Relaxed structures: Fm-3m Rh(111) on Fd-3m Ge(111)

9 cells of Rh(111) on 4 of Ge(111), with [01-1] along [10-1]; the film is strained by −0.6% and −0.6% in the plane and +0.5% along its normal. The learned potential PET-MAD placed the film on the substrate, for up to three pairs of terminations. DFT then relaxed up to 6 Å on each side of the interface, with the rest of the substrate held and the rest of the film rigid, and the same atoms of each slab alone.

The interface (Ge56H4Rh54), relaxed in r2SCAN+rVV10:
114
Lattice="8.0016 0 0 -4.0008 6.9296 0 0 0 50.4" pbc="T T F"
H 2.011 1.156 7.695
H 6.012 1.156 7.695
H 0.01 4.621 7.695
H 4.011 4.621 7.695
Ge 2.009 1.157 9.237
Ge 6.01 1.157 9.237
Ge 0.009 4.622 9.237
Ge 4.01 4.622 9.237
Ge 0.008 2.312 10.016
Ge 4.009 2.312 10.016
Ge -1.992 5.776 10.016
Ge 2.008 5.776 10.016
Ge 0.007 2.311 12.461
Ge 4.008 2.311 12.461
Ge -1.993 5.775 12.461
Ge 2.008 5.775 12.461
Ge 0.007 0.001 13.283
Ge 4.008 0.001 13.283
Ge -1.993 3.465 13.283
Ge 2.007 3.465 13.283
Ge 0 0 15.732
Ge 4.001 0 15.732
Ge -2 3.465 15.732
Ge 2 3.465 15.732
Ge 2 1.155 16.549
Ge 6.001 1.155 16.549
Ge 0 4.62 16.549
Ge 4.001 4.62 16.549
Ge 2 1.155 18.999
Ge 6.001 1.155 18.999
Ge 0 4.62 18.999
Ge 4.001 4.62 18.999
Ge 0 2.31 19.815
Ge 4.001 2.31 19.815
Ge -2 5.775 19.815
Ge 2 5.775 19.815
Ge 0 2.31 22.265
Ge 4.001 2.31 22.265
Ge -2 5.775 22.265
Ge 2 5.775 22.265
Ge 0 0 23.082
Ge 4.001 0 23.082
Ge -2 3.465 23.082
Ge 2 3.465 23.082
Ge 4.087 0.033 25.547
Ge 6.013 3.369 25.546
Ge 2.015 3.454 25.529
Ge 7.922 0.043 25.553
Ge 2.006 1.119 26.248
Ge -0.012 4.624 26.234
Ge 4.032 4.628 26.248
Ge 5.999 1.153 26.69
Ge 2 1.053 28.702
Ge -0.096 4.666 28.675
Ge 4.082 4.658 28.702
Ge 0.298 2.483 29.736
Ge 3.703 2.473 29.741
Ge 1.993 5.413 29.736
Ge 5.988 1.151 29.792
Ge -2.003 5.767 29.813
Rh 2.001 1.897 31.698
Rh 0.663 4.226 31.694
Rh 3.348 4.231 31.7
Rh -0.681 1.902 31.837
Rh 4.675 1.909 31.849
Rh -1.996 4.217 31.844
Rh -0.659 6.532 31.844
Rh 2.003 6.551 31.839
Rh -3.333 6.532 31.854
Rh 1.993 0.391 34
Rh 4.655 0.377 34.041
Rh 7.326 0.379 34.037
Rh 0.665 2.696 33.996
Rh 3.314 2.695 34.005
Rh 5.992 2.692 34.04
Rh -0.671 4.995 33.999
Rh 1.988 4.988 33.997
Rh 4.649 4.991 34
Rh 0.636 1.168 36.193
Rh 3.293 1.163 36.193
Rh 5.965 1.164 36.216
Rh -0.696 3.478 36.192
Rh 1.967 3.472 36.195
Rh 4.63 3.478 36.193
Rh -2.037 5.784 36.194
Rh 0.631 5.775 36.192
Rh 3.297 5.777 36.193
Rh -0.693 1.928 38.397
Rh 1.975 1.928 38.397
Rh 4.642 1.928 38.397
Rh -2.026 4.238 38.397
Rh 0.641 4.238 38.397
Rh 3.308 4.238 38.397
Rh -3.36 6.548 38.397
Rh -0.693 6.548 38.397
Rh 1.975 6.548 38.397
Rh 1.977 0.385 40.57
Rh 4.644 0.385 40.57
Rh 7.311 0.385 40.57
Rh 0.643 2.695 40.57
Rh 3.31 2.695 40.57
Rh 5.978 2.695 40.57
Rh -0.69 5.005 40.57
Rh 1.977 5.005 40.57
Rh 4.644 5.005 40.57
Rh 0.644 1.157 42.718
Rh 3.311 1.157 42.718
Rh 5.978 1.157 42.718
Rh -0.69 3.466 42.718
Rh 1.977 3.466 42.718
Rh 4.644 3.466 42.718
Rh -2.024 5.776 42.718
Rh 0.643 5.776 42.718
Rh 3.311 5.776 42.718

The strained slab of Fm-3m Rh(111) alone (Rh54), relaxed in r2SCAN+rVV10:
54
Lattice="8.0016 0 0 -4.0008 6.9296 0 0 0 24" pbc="T T F"
Rh -0.675 1.92 6.558
Rh 1.992 1.919 6.558
Rh 4.659 1.919 6.558
Rh -2.009 4.229 6.558
Rh 0.658 4.229 6.558
Rh 3.325 4.229 6.558
Rh -3.342 6.539 6.558
Rh -0.675 6.539 6.558
Rh 1.992 6.539 6.558
Rh 1.997 0.377 8.713
Rh 4.664 0.377 8.713
Rh 7.331 0.377 8.713
Rh 0.663 2.687 8.713
Rh 3.33 2.687 8.713
Rh 5.998 2.687 8.713
Rh -0.67 4.997 8.713
Rh 1.997 4.997 8.713
Rh 4.664 4.997 8.713
Rh 0.643 1.158 10.896
Rh 3.311 1.158 10.896
Rh 5.978 1.158 10.896
Rh -0.69 3.468 10.896
Rh 1.977 3.468 10.896
Rh 4.644 3.468 10.896
Rh -2.024 5.778 10.896
Rh 0.643 5.778 10.896
Rh 3.311 5.778 10.896
Rh -0.675 1.92 13.103
Rh 1.992 1.92 13.103
Rh 4.659 1.92 13.103
Rh -2.009 4.23 13.103
Rh 0.658 4.23 13.103
Rh 3.326 4.23 13.103
Rh -3.342 6.54 13.103
Rh -0.675 6.54 13.103
Rh 1.992 6.54 13.103
Rh 1.994 0.377 15.276
Rh 4.661 0.377 15.276
Rh 7.329 0.377 15.276
Rh 0.66 2.687 15.276
Rh 3.328 2.687 15.276
Rh 5.995 2.687 15.276
Rh -0.673 4.997 15.276
Rh 1.994 4.997 15.276
Rh 4.661 4.997 15.276
Rh 0.661 1.149 17.425
Rh 3.328 1.149 17.425
Rh 5.995 1.149 17.425
Rh -0.673 3.458 17.425
Rh 1.995 3.458 17.425
Rh 4.662 3.458 17.425
Rh -2.006 5.768 17.425
Rh 0.661 5.768 17.425
Rh 3.328 5.768 17.425
